Relaxed surfaces of Zr2Ni3 (Fdd2)

Miller indices refer to the conventional cell with roughly a = 8.6 Å, b = 12.5 Å, c = 5.7 Å. A slab's termination, or an adsorbate's site, needn't be the most stable one. Unless it was free, the lattice is the bulk crystal's, which may come from another functional.

A (111) slab (12 Ni and 8 Zr atoms), relaxed in RPBE with the first 10 atoms held:
20
Lattice="5.1919 0 0 -1.6097 6.7448 0 0 0 22.5953" pbc="T T F"
Ni 2.977 2.742 9.751
Ni -0.465 4.606 9.928
Ni 1.852 0.547 10.444
Zr 2.092 5.227 10.453
Ni 4.448 0.975 10.607
Zr 1.106 2.511 11.988
Ni 3.741 3.323 12.009
Zr -0.48 5.697 12.477
Ni 1.991 4.832 13.117
Zr 3.726 0.813 13.186
Zr 3.187 4.364 7.569
Ni 0.671 5.05 7.813
Zr 3.213 0.666 8.058
Ni -1.201 6.588 8.587
Zr 0.577 2.588 8.785
Ni 1.001 1.046 14.287
Ni 2.555 2.92 14.349
Zr -0.142 3.435 14.767
Ni 3.433 5.669 14.836
Ni 0.768 5.867 14.893

A (111) slab (12 Ni and 8 Zr atoms), relaxed in RPBE with the first 10 atoms held:
20
Lattice="5.1919 0 0 -1.6097 6.7448 0 0 0 22.5953" pbc="T T F"
Zr 3.187 4.364 6.319
Ni 0.671 5.05 6.563
Zr 3.213 0.666 6.808
Ni -1.201 6.588 7.337
Zr 0.577 2.588 7.535
Ni 2.977 2.742 8.501
Ni -0.465 4.606 8.678
Ni 1.852 0.547 9.194
Zr 2.092 5.227 9.203
Ni 4.448 0.975 9.357
Zr 1.164 2.493 10.757
Ni 3.824 3.282 10.766
Zr -0.496 5.696 11.283
Ni 2.005 4.863 11.799
Zr 3.729 0.83 12.042
Ni 1.044 1.039 13.087
Ni 2.559 2.996 13.115
Zr -0.119 3.407 13.549
Ni 3.435 5.645 13.602
Ni 0.789 5.813 13.659

A (111) slab (12 Ni and 8 Zr atoms), relaxed in RPBE with the first 10 atoms held:
20
Lattice="5.1919 0 0 -1.6097 6.7448 0 0 0 22.5953" pbc="T T F"
Ni 3.433 5.669 6.509
Ni 0.768 5.867 6.452
Zr -0.142 3.435 6.578
Ni 2.555 2.92 6.996
Ni 1.001 1.046 7.059
Zr 3.726 0.813 8.159
Ni 1.991 4.832 8.228
Zr -0.48 5.697 8.868
Ni 3.741 3.323 9.336
Zr 1.106 2.511 9.357
Ni 4.444 0.994 10.74
Zr 2.085 5.248 10.916
Ni 1.852 0.542 10.971
Ni -0.523 4.629 11.357
Ni 3.024 2.746 11.697
Zr 0.568 2.615 12.558
Ni -1.228 6.603 12.773
Zr 3.204 0.678 13.335
Ni 0.643 5.069 13.492
Zr 3.174 4.391 13.798

A (111) slab with H added as an adsorbate (1 H, 12 Ni and 8 Zr atoms), relaxed in RPBE with the first 10 atoms held:
21
Lattice="5.1919 0 0 -1.6097 6.7448 0 0 0 22.5953" pbc="T T F"
Ni 3.433 5.669 6.509
Ni 0.768 5.867 6.452
Zr -0.142 3.435 6.578
Ni 2.555 2.92 6.996
Ni 1.001 1.046 7.059
Zr 3.726 0.813 8.159
Ni 1.991 4.832 8.228
Zr -0.48 5.697 8.868
Ni 3.741 3.323 9.336
Zr 1.106 2.511 9.357
Ni 4.452 0.999 10.74
Zr 2.094 5.255 10.929
Ni 1.861 0.531 10.974
Ni -0.496 4.555 11.336
Ni 2.994 2.738 11.631
Zr 0.544 2.542 12.658
Ni -1.229 6.538 12.74
Zr 3.236 0.771 13.368
Ni 0.721 5.091 13.406
Zr 3.228 4.262 13.767
H 4.267 2.422 14.31

A (111) slab with H added as an adsorbate (1 H, 12 Ni and 8 Zr atoms), relaxed in RPBE with the first 10 atoms held:
21
Lattice="5.1919 0 0 -1.6097 6.7448 0 0 0 22.5953" pbc="T T F"
Ni 3.433 5.669 6.509
Ni 0.768 5.867 6.452
Zr -0.142 3.435 6.578
Ni 2.555 2.92 6.996
Ni 1.001 1.046 7.059
Zr 3.726 0.813 8.159
Ni 1.991 4.832 8.228
Zr -0.48 5.697 8.868
Ni 3.741 3.323 9.336
Zr 1.106 2.511 9.357
Ni 4.468 0.963 10.742
Zr 2.083 5.243 10.95
Ni 1.879 0.524 10.977
Ni -0.536 4.618 11.36
Ni 3.032 2.717 11.654
Zr 0.573 2.568 12.531
Ni -1.208 6.585 12.811
Zr 3.234 0.774 13.445
Ni 0.699 5.07 13.429
Zr 3.192 4.215 13.812
H 3.275 2.368 14.776
